Relaxed structures from a DFT study of the (-121) twin boundary in monoclinic HfO2

They can include metastable forms and reference structures, such as a clean host or a free molecule. Learned potentials proposed many of the starting structures, and made any amorphous part.

One form of the boundary (62 Hf and 124 O atoms), relaxed in r2SCAN:
186
Lattice="6.7285 0 0 -0.2807 9.4797 0 -0.1724 -3.0569 34.7004" pbc="T T T"
O 4.604 7.053 0.08
Hf 1.613 4.629 0.334
O 1.79 6.597 0.873
O 6.394 1.675 1.005
Hf -0.152 7.514 1.011
O 3.611 0.831 1.064
O 6.342 5.348 1.089
Hf 3.108 8.174 1.091
O 3.545 4.448 1.188
O 1.151 9.048 1.292
Hf 1.601 1.502 1.908
O 5.073 8.616 2.082
O 1.361 3.683 2.249
Hf 5.105 1.288 2.571
O 5.31 3.288 2.979
O 2.908 7.931 3.135
Hf 3.37 4.114 3.181
Hf -0.15 4.892 3.171
O 0.083 7.032 3.193
O 3.132 1.976 3.309
O 4.618 5.74 3.436
O 0.313 1.083 3.475
Hf 4.828 7.679 4.032
O 1.839 5.302 4.117
O 4.854 0.362 4.554
Hf 1.595 7.546 4.618
O 6.343 4.639 5.19
O 3.582 3.673 5.315
O 2.058 -0.066 5.38
O 6.319 8.082 5.48
Hf 0.069 0.793 5.576
O 3.557 7.329 5.645
Hf 3.404 1.484 5.662
O 1.448 2.344 5.745
Hf 1.604 4.329 5.954
O 5.42 2.168 6.301
O 1.357 6.545 6.421
Hf 5.171 4.114 6.692
O 0.31 4.124 7.514
O 3.008 4.69 7.531
O 5.14 6.165 7.462
O 0.018 0.014 7.625
Hf 3.156 6.691 7.6
Hf -0.123 7.453 7.578
O 3.428 1.197 7.66
O 1.308 6.428 8.749
O 1.182 2.153 9.223
Hf 1.424 4.197 9.228
O 3.519 7.324 9.493
Hf 3.138 1.412 9.596
Hf 0.057 0.584 9.692
O 6.236 7.927 9.696
O 3.283 3.421 9.903
O 1.929 -0.2 9.955
O 6.392 4.241 10.078
O 4.832 0.509 10.452
Hf 1.501 7.329 10.6
O 1.82 5.259 11.064
Hf 4.743 7.488 11.147
O 0.231 0.985 11.746
O 4.548 5.595 11.671
O 3.026 1.804 11.914
Hf 3.269 3.973 11.968
Hf -0.228 4.711 11.956
O -0.007 6.88 11.978
O 2.856 7.802 12.017
O 5.182 3.165 12.284
Hf 5.029 1.187 12.623
O 1.286 3.56 12.917
O 5.274 -0.981 13.032
Hf 1.522 1.388 13.322
O 1.352 -0.567 13.847
O 3.445 4.371 13.992
O 3.537 0.7 14.138
O 6.263 5.232 14.113
Hf -0.238 7.371 14.135
Hf 3.017 8.06 14.065
O 6.305 1.542 14.203
O 1.707 6.493 14.304
Hf 1.528 4.526 14.865
O 4.513 6.946 15.067
O 1.759 2.325 15.269
Hf 4.754 4.73 15.523
O 4.567 2.767 16.023
O -0.043 7.677 16.139
O 3.031 -0.954 16.226
Hf 6.507 1.891 16.215
Hf 3.267 1.199 16.279
O 0.02 4.032 16.309
O 2.813 4.92 16.407
O 5.209 0.324 16.499
Hf 4.741 7.846 17.022
O 1.282 0.757 17.248
O 4.994 5.666 17.452
Hf 1.534 -1.424 17.679
O 1.066 6.098 18.201
O 3.463 1.503 18.294
O 6.255 2.391 18.391
Hf 3.008 5.224 18.421
Hf -0.232 4.531 18.486
O 3.244 7.377 18.475
O 6.319 -1.255 18.562
O 1.709 3.655 18.677
Hf 1.522 1.693 19.177
O 4.516 4.097 19.432
O 1.763 -0.523 19.633
Hf 4.748 1.897 19.835
O 4.568 -0.07 20.397
O -0.03 4.88 20.497
Hf 3.258 -1.637 20.636
Hf 6.513 -0.948 20.565
O 0.012 1.191 20.587
O 2.739 5.723 20.563
O 2.83 2.052 20.708
O 4.923 6.99 20.853
Hf 4.753 5.035 21.378
O 1.001 7.404 21.669
O 4.989 2.863 21.783
Hf 1.246 5.236 22.078
O 1.094 3.257 22.417
O 3.42 -1.379 22.684
O 6.282 -0.457 22.722
Hf 6.504 1.712 22.744
Hf 3.007 2.45 22.733
O 3.25 4.619 22.786
O 1.727 0.828 23.029
O 6.044 5.437 22.955
Hf 1.532 -1.066 23.554
O 4.455 1.164 23.636
Hf 4.775 -0.906 24.1
O 1.443 5.913 24.249
O -0.117 2.181 24.623
O 4.347 6.623 24.745
O 2.992 3.002 24.797
O 0.039 -1.504 25.004
Hf 6.219 5.839 25.008
Hf 3.137 5.01 25.105
O 2.756 -0.901 25.207
Hf 4.852 2.226 25.473
O 5.094 4.27 25.478
O 4.967 -0.005 25.951
O 2.848 5.226 27.041
Hf 6.399 -1.03 27.122
Hf 3.12 -0.268 27.1
O 6.258 6.409 27.076
O 1.135 0.258 27.239
O 3.267 1.733 27.17
O 5.965 2.299 27.186
Hf 1.104 2.309 28.008
O 4.919 -0.122 28.279
O 0.856 4.255 28.4
Hf 4.671 2.094 28.747
O 4.827 4.079 28.956
Hf 2.872 4.939 29.039
O 2.719 -0.906 29.056
Hf 6.207 5.63 29.125
O -0.044 -1.659 29.22
O 4.218 6.489 29.32
O 2.693 2.75 29.386
O -0.067 1.784 29.51
Hf 4.68 -1.123 30.082
O 1.422 6.061 30.147
O 4.437 1.121 30.584
Hf 1.447 -1.257 30.669
O 5.963 5.339 31.226
O 1.657 0.683 31.265
O 3.143 4.447 31.391
O 6.192 -0.609 31.508
Hf 6.426 1.531 31.53
Hf 2.906 2.309 31.52
O 3.367 -1.508 31.565
O 0.965 3.134 31.721
Hf 1.17 5.135 32.13
O 4.914 2.74 32.452
O 1.202 -2.193 32.619
Hf 4.674 4.921 32.792
O 5.124 -2.626 33.408
O 2.73 1.974 33.512
Hf 3.167 -1.751 33.61
O -0.066 1.074 33.611
O 2.665 5.592 33.637
Hf 6.427 -1.091 33.69
O -0.119 4.748 33.695
O 4.486 -0.174 33.827
Hf 4.662 1.794 34.367
O 1.671 -0.63 34.62

One form of the boundary (58 Hf and 116 O atoms), relaxed in r2SCAN:
174
Lattice="6.7285 0 0 -0.2807 9.4797 0 2.5072 1.4823 32.2476" pbc="T T T"
Hf 1.619 0.351 0.027
O 4.591 6.979 0.029
O 1.796 6.128 0.124
O 6.408 1.217 0.242
Hf 6.599 3.187 0.762
O 3.611 0.792 0.988
O 6.344 5.359 1.185
Hf 3.344 2.968 1.436
O 3.549 4.933 1.916
O 1.165 9.522 2.032
Hf 1.61 5.783 2.122
O 5.08 8.637 2.108
O 1.361 3.645 2.236
Hf 4.836 6.493 2.213
O 5.303 2.792 2.297
O 2.897 7.374 2.433
Hf 3.095 9.343 2.91
O 0.116 6.938 3.131
O 3.111 2.065 3.388
Hf 6.565 9.175 3.531
O 0.337 1.625 4.174
O 4.63 6.177 4.227
O 4.867 0.305 4.322
Hf 5.096 2.49 4.31
O 1.877 5.261 4.29
Hf 1.635 3.172 4.525
O 1.815 9.066 4.502
O 6.423 4.036 4.721
Hf 6.621 6.042 5.04
O 3.637 3.619 5.352
O 6.329 8.242 5.357
Hf 3.317 5.817 5.81
O 5.207 1.813 6.296
O 1.41 6.571 6.347
Hf 1.507 8.6 6.421
O 3.501 7.865 6.459
Hf 4.909 9.288 6.521
O 1.547 3.019 6.714
O 5.351 5.986 6.668
O 2.712 0.715 7.384
Hf 3.778 2.721 7.38
O 3.363 4.742 7.6
O 6.581 8.957 7.633
O 5.535 3.469 8.424
Hf 5.065 5.479 8.515
O 4.782 0.566 8.573
Hf 0.881 3.314 8.556
O 7.217 5.323 8.73
O 2.991 2.657 9.372
Hf 2.913 0.546 9.527
O 0.766 1.489 9.458
O 3.262 6.398 9.55
Hf 6.091 9.298 9.627
O 5.814 7.151 9.683
O 1.395 8.434 9.74
Hf 1.301 6.45 10.223
O 4.109 8.916 10.745
O 1.296 4.194 10.776
O 4.442 4.688 11.118
Hf 4.424 6.827 11.191
Hf 2.973 3.224 11.625
O 2.725 1.149 11.682
O 6.38 9.577 11.706
O 4.972 2.351 11.834
Hf 6.257 3.951 11.9
O 6.444 6.076 11.916
O 2.496 6.71 12.005
Hf 4.455 9.914 12.544
O 1.007 2.749 12.816
O 4.671 7.719 13.092
Hf 1.235 0.612 13.169
O 3.227 3.609 13.674
O 7.511 8.131 13.794
O 5.981 4.385 13.886
Hf 6.222 6.585 14.02
Hf 2.701 7.235 13.969
O 2.929 9.411 13.956
O 6.043 0.835 14.081
O 1.393 5.678 14.312
Hf 1.28 3.686 14.694
O 4.236 6.089 14.966
O 1.502 1.531 15.15
Hf 4.471 3.915 15.338
O 4.292 1.958 15.884
O 6.373 6.931 16.044
Hf 6.248 1.089 16.093
O 6.463 3.242 16.12
O 2.492 7.72 16.128
O 2.582 4.031 16.204
Hf 2.707 9.873 16.155
O 4.663 9.004 16.364
Hf 4.484 7.047 16.909
O 7.452 9.431 17.097
O 4.719 4.873 17.281
Hf 7.675 7.276 17.554
O 7.562 5.284 17.936
Hf 2.733 4.377 18.228
O 2.912 10.127 18.166
O 6.026 1.551 18.292
Hf 6.254 3.727 18.279
O 2.974 6.577 18.362
O 1.444 2.831 18.454
O 5.728 7.353 18.574
Hf 7.72 10.35 19.078
O 4.284 3.243 19.156
O 7.948 8.213 19.432
Hf 4.5 1.048 19.703
O 6.459 4.252 20.243
O 2.511 4.886 20.332
Hf 2.698 7.011 20.348
O 3.983 8.611 20.413
O 2.575 1.385 20.542
Hf 5.982 7.738 20.623
O 6.23 9.813 20.565
Hf 4.531 4.135 21.056
O 4.513 6.274 21.129
O 4.846 2.046 21.503
O 7.659 6.768 21.472
Hf 7.654 4.512 22.025
O 7.56 2.528 22.507
Hf 2.864 1.664 22.62
O 3.141 3.811 22.565
O 5.693 4.564 22.698
Hf 6.042 10.416 22.72
O 8.189 9.473 22.79
O 5.964 8.305 22.875
O 1.738 5.639 23.518
Hf 3.89 5.483 23.732
Hf 8.074 7.648 23.691
O 4.173 10.396 23.674
O 3.42 7.493 23.823
O 2.374 2.005 24.615
O 5.592 6.22 24.647
Hf 5.177 8.241 24.868
O 6.243 10.247 24.863
O 7.408 7.943 25.534
O 3.604 4.976 25.58
Hf 4.046 1.674 25.727
Hf 7.448 2.362 25.827
O 5.454 3.097 25.789
O 7.545 4.391 25.9
O 3.748 9.149 25.951
Hf 5.638 5.145 26.437
O 2.626 2.72 26.891
O 5.318 7.343 26.896
Hf 2.334 4.92 27.208
O 2.532 6.926 27.526
O 7.14 1.896 27.746
Hf 7.32 7.79 27.723
Hf 3.859 8.472 27.937
O 4.088 10.657 27.926
O 4.325 4.785 28.021
O 7.078 5.701 27.958
O 8.618 9.337 28.074
Hf 2.39 1.787 28.716
O 5.844 8.897 28.86
O 8.839 4.024 29.117
Hf 5.86 1.619 29.337
O 6.058 3.588 29.814
Hf 4.119 4.469 30.035
O 7.594 7.317 30.012
O 3.652 8.17 29.951
O 3.875 2.325 30.139
Hf 7.345 5.179 30.125
O 7.79 1.44 30.215
O 5.406 6.029 30.332
Hf 5.611 7.994 30.812
O 2.611 5.603 31.062
O 5.344 10.17 31.26
Hf 2.356 7.775 31.486
O 2.547 9.745 32.005
O 7.159 4.834 32.124
O 4.364 3.983 32.219
Hf 7.336 10.611 32.221

One form of the boundary (58 Hf and 116 O atoms), relaxed in r2SCAN:
174
Lattice="6.7285 0 0 -0.2807 9.4797 0 2.9798 -3.0908 32.3686" pbc="T T T"
O 1.375 2.234 0.003
O 5.073 7.246 -0.003
O 5.281 1.454 0.136
Hf 4.836 5.092 0.051
O 2.902 5.947 0.333
Hf 3.073 7.91 0.789
O 0.107 5.516 0.985
O 3.145 0.652 1.177
Hf 6.593 7.72 1.421
O 0.284 0.217 1.842
O 4.64 4.675 2.03
Hf 5.104 1.064 2.141
O 1.888 3.823 2.074
Hf 1.635 1.744 2.167
O 4.588 8.399 2.244
O 1.771 7.704 2.352
O 6.429 2.58 2.483
Hf 6.601 4.56 2.888
O 3.596 2.183 3.273
O 6.361 6.753 3.314
Hf 3.343 4.371 3.623
O 3.496 6.364 3.858
O 1.475 1.312 4.176
O 1.381 5.048 4.184
O 5.327 0.517 4.3
Hf 1.601 7.098 4.343
Hf 4.863 7.781 4.346
O 5.296 4.171 4.447
O 2.993 8.62 4.949
Hf 3.348 1.125 5.116
O 6.765 8.386 5.344
Hf 6.791 1.221 5.633
O 3.191 3.991 5.882
O 5.097 6.422 5.948
O 7.013 3.204 6.212
O 1.621 6.475 6.392
O 4.767 1.89 6.457
Hf 5.208 4.213 6.474
O 2.023 1.147 6.674
Hf 1.663 4.453 7.137
Hf 6.559 7.253 7.063
O 6.491 0.435 7.48
O 6.567 5.264 7.678
Hf 4.94 1.328 8.537
O 5.003 7.449 8.534
Hf 1.48 0.912 8.649
O 4.836 3.365 8.627
O 3.42 0.074 8.734
O 1.028 8.073 8.7
O 1.538 3.08 8.778
O 2.601 5.475 8.897
Hf 3.039 7.46 9.32
O 6.345 0.37 9.784
Hf 6.285 7.599 10.152
Hf 1.343 4.639 10.436
O 6.127 5.562 10.388
O 1.808 1.011 10.705
Hf 4.884 3.939 10.654
O 4.574 1.851 10.782
O 1.607 6.837 10.853
O 4.287 7.701 10.932
O 6.746 3.157 10.986
O 2.906 3.834 11.481
Hf 6.579 1.227 11.629
O 6.808 -1.004 12.029
Hf 3.1 1.338 12.205
O 2.895 -0.574 12.745
O 5.022 4.291 12.749
O 1.097 5.152 12.86
O 5.084 0.69 13.019
Hf 1.333 7.272 12.966
Hf 4.555 8.034 12.971
O 1.195 1.662 13.091
O 3.273 6.476 13.223
Hf 3.091 4.497 13.61
O 6.076 6.87 13.925
O 3.36 2.349 14.085
Hf 6.313 4.696 14.288
O 6.141 2.761 14.901
O 1.523 7.642 14.981
O 4.613 -0.958 15.082
Hf 1.375 1.895 15.113
O 1.596 4.028 15.117
Hf 4.852 1.21 15.177
O 4.369 4.89 15.181
O 6.79 0.316 15.325
Hf 6.33 7.828 15.857
O 2.88 0.769 16.092
O 6.548 5.62 16.276
Hf 3.097 -1.439 16.512
O 2.638 6.073 17.043
O 5.059 1.499 17.188
Hf 4.576 5.179 17.191
O 7.831 2.361 17.251
Hf 8.052 4.494 17.255
O 4.815 7.347 17.287
O 7.904 -1.253 17.388
O 3.286 3.628 17.467
Hf 3.114 1.693 18.081
O 6.067 4.04 18.284
O 3.352 -0.481 18.444
Hf 6.337 1.892 18.759
O 6.154 -0.087 19.145
O 8.232 4.727 19.278
O 4.344 5.699 19.35
Hf 4.873 -1.645 19.397
Hf 8.095 -0.883 19.403
O 8.331 1.237 19.508
O 4.405 2.097 19.619
O 6.532 6.963 19.624
Hf 6.327 5.051 20.164
O 2.62 7.393 20.34
Hf 2.848 5.162 20.739
O 6.521 2.555 20.888
O 5.14 -1.312 21.437
O 2.682 3.232 21.382
O 7.821 -0.448 21.516
O 4.854 4.538 21.587
Hf 4.544 2.45 21.715
O 7.62 5.378 21.663
Hf 8.085 1.75 21.933
O 3.3 0.827 21.98
Hf 3.142 -1.21 22.217
O 3.083 6.019 22.585
Hf 6.389 -1.071 23.048
O 6.826 0.914 23.472
O 7.889 3.309 23.59
O 6.008 6.315 23.635
O 8.4 -1.684 23.669
O 4.591 3.024 23.741
Hf 7.947 5.477 23.72
O 4.425 -1.06 23.835
Hf 4.488 5.061 23.831
O 2.861 1.125 24.69
O 2.936 5.954 24.888
Hf 7.764 1.936 25.231
Hf 2.869 -0.864 25.306
O 7.405 5.242 25.695
Hf 4.22 2.176 25.895
O 4.661 4.499 25.912
O 7.807 -0.086 25.977
O 2.414 3.185 26.156
O 4.331 -0.033 26.421
O 6.237 2.398 26.487
Hf 2.636 5.168 26.736
O 2.662 -1.997 27.024
Hf 6.08 5.264 27.253
O 6.435 -2.231 27.42
O 4.132 2.218 27.922
Hf 4.564 -1.392 28.022
Hf 7.827 -0.709 28.026
O 4.101 5.872 28.069
O 8.046 1.341 28.185
O 7.953 5.077 28.193
O 5.931 0.025 28.511
Hf 6.085 2.018 28.746
O 3.066 -0.364 29.054
O 5.831 4.206 29.096
Hf 2.826 1.829 29.481
O 2.998 3.809 29.886
O 7.657 -1.316 30.017
O 4.84 -2.01 30.125
Hf 7.792 4.645 30.201
Hf 4.324 5.325 30.227
O 4.788 1.714 30.338
O 7.539 2.566 30.294
O 9.143 6.172 30.526
Hf 2.835 -1.331 30.948
O 6.283 5.737 31.191
O 9.32 0.873 31.383
Hf 6.355 -1.521 31.579
O 6.526 0.442 32.035
O 4.147 4.935 32.232
Hf 4.592 1.296 32.317

One form of the boundary (62 Hf and 124 O atoms), relaxed in r2SCAN:
186
Lattice="6.7285 0 0 -0.2807 9.4797 0 -0.6565 3.1503 34.5564" pbc="T T T"
O 1.216 7.029 0.082
Hf 4.975 4.641 0.317
O 5.138 6.618 0.727
O 3.076 1.563 0.911
O 0.249 0.789 1.035
O 2.982 5.332 1.12
Hf 3.221 7.463 1.054
O 0.163 4.579 1.249
Hf 6.455 8.133 1.161
O 4.536 8.997 1.466
Hf 5.013 1.505 1.814
O 1.73 8.56 2.089
O 4.757 3.72 2.255
Hf 1.724 1.31 2.452
O 1.905 3.283 2.838
O 6.293 7.641 3.107
Hf 0.007 4.1 3.236
O 6.487 1.99 3.254
Hf 3.259 4.771 3.293
O 3.491 6.885 3.257
O 3.667 1.342 3.381
O 1.353 5.591 3.706
Hf 1.501 7.61 4.016
O 1.256 9.845 4.338
O 5.233 5.19 4.397
Hf 4.961 7.412 4.746
O 5.141 9.41 4.847
O 3.14 4.085 5.212
Hf 3.543 0.773 5.254
O 0.285 3.402 5.414
O 2.975 8.24 5.405
Hf 0.089 1.23 5.538
O 0.171 7.262 5.505
O 4.942 2.069 6.115
Hf 4.999 4.077 6.21
O 2.112 1.707 6.569
Hf 1.737 4.185 6.725
O 4.798 6.939 6.868
O 1.927 6.164 7.119
O -0.012 9.415 7.073
O 6.406 4.915 7.473
Hf 0.092 7.1 7.535
O 3.662 4.151 7.715
Hf 3.314 7.236 8.229
Hf 1.517 10.095 8.301
O 1.381 3.554 8.584
O 1.5 8.119 8.616
O 3.697 9.29 8.565
O 0.216 0.965 9.567
O -0.312 6.422 9.599
Hf -0.208 4.374 9.657
O 2.85 1.706 9.807
O 5.039 3.069 9.783
Hf 3.107 3.885 9.764
O 3.297 6.006 9.754
Hf 4.58 10.331 10.27
O 1.177 3.452 10.888
O 4.757 8.353 10.901
Hf 1.373 1.248 11.291
O 0.983 8.669 11.449
Hf 6.303 7.129 11.674
O 3.366 4.087 11.796
O 6.113 4.995 11.782
Hf 2.905 7.833 11.891
O 3.092 10.001 11.931
O 6.135 1.349 11.984
O 1.571 6.291 12.003
Hf 1.409 4.398 12.699
O 4.396 6.674 12.817
O 1.622 2.148 13.158
Hf 4.663 4.531 13.275
O -0.151 7.445 13.807
O 4.446 2.569 13.864
O 2.652 8.28 13.921
Hf 6.364 1.683 14.011
O -0.112 3.854 14.072
Hf 2.893 10.473 14.077
O 2.733 4.769 14.188
O 4.809 9.584 14.287
Hf 4.666 7.601 14.749
O 0.895 9.989 15.007
O 4.904 5.457 15.237
Hf 1.118 7.82 15.387
O 0.956 5.879 15.99
O 3.072 10.762 16.083
O 6.16 2.16 16.165
Hf -0.34 4.316 16.248
Hf 2.917 5.005 16.201
O 3.129 7.16 16.199
O 5.942 7.997 16.289
O 1.605 3.434 16.421
Hf 1.136 10.94 16.939
O 4.419 3.87 17.197
O 1.372 8.76 17.36
Hf 4.655 1.69 17.617
O 4.186 9.196 18.136
O -0.151 4.633 18.267
Hf 6.131 8.314 18.308
O 2.662 5.47 18.357
Hf 2.874 7.625 18.356
O -0.369 10.47 18.392
O 2.719 1.868 18.474
O 4.835 6.751 18.567
Hf 4.673 4.81 19.17
O 0.887 7.173 19.32
O 4.896 2.641 19.55
Hf 1.125 5.029 19.808
O 0.983 3.046 20.27
O 3.058 7.861 20.369
Hf 2.898 2.157 20.479
O 5.903 8.776 20.485
Hf -0.572 10.947 20.546
O 3.139 4.35 20.636
O 5.943 5.185 20.749
O 1.346 10.061 20.693
Hf 1.129 8.099 21.282
O 4.17 10.482 21.398
O 1.396 5.956 21.739
Hf 4.382 8.232 21.858
O 2.699 2.629 22.625
O 4.221 6.339 22.554
O -0.344 11.281 22.572
Hf 2.887 4.797 22.665
O -0.322 7.635 22.775
O 2.425 8.543 22.76
Hf -0.511 5.501 22.882
O 4.808 3.961 23.108
Hf 4.418 11.382 23.265
O 1.035 4.277 23.656
O 4.614 9.178 23.668
Hf 1.212 2.299 24.286
O 2.941 10.924 24.749
O 2.494 6.625 24.803
Hf 2.685 8.745 24.792
O 0.752 9.561 24.773
Hf 5.999 8.256 24.899
O 6.103 6.208 24.958
O 5.576 11.665 24.99
O 4.291 4.511 25.94
O 2.094 3.34 25.992
O 4.41 9.076 25.972
Hf 4.274 2.535 26.256
Hf 2.478 5.394 26.327
O 2.129 8.479 26.842
Hf 5.7 5.53 27.021
O -0.615 7.715 27.084
O 3.864 6.466 27.437
O 5.803 3.215 27.484
O 0.994 5.691 27.689
Hf 4.054 8.445 27.831
O 3.68 10.923 27.987
Hf 0.792 8.553 28.347
O 0.849 10.561 28.441
Hf 5.703 11.4 29.018
O 5.62 5.368 29.052
O 5.507 9.228 29.143
O 2.817 4.39 29.151
O 2.652 8.545 29.344
Hf 2.248 11.857 29.302
O 0.65 3.22 29.709
Hf 0.831 5.218 29.81
O 4.535 2.785 30.218
O 0.559 7.44 30.16
Hf 4.291 5.02 30.54
O 4.438 7.039 30.85
O 2.124 11.288 31.175
O 2.3 5.745 31.299
Hf 2.532 7.859 31.263
Hf 5.785 8.53 31.32
O -0.696 10.64 31.303
O -0.502 4.989 31.449
O 3.886 9.347 31.718
Hf 4.068 11.32 32.105
O 1.034 8.91 32.302
O 4.061 4.07 32.467
Hf 0.778 11.125 32.743
O 1.255 3.633 33.091
O 5.628 8.051 33.307
Hf -0.664 4.497 33.396
O 2.809 7.298 33.436
Hf 2.57 5.168 33.502
O 5.543 11.841 33.522
O 2.716 11.067 33.645
O 0.653 6.012 33.83
Hf 0.817 7.989 34.239
O 4.575 5.601 34.474
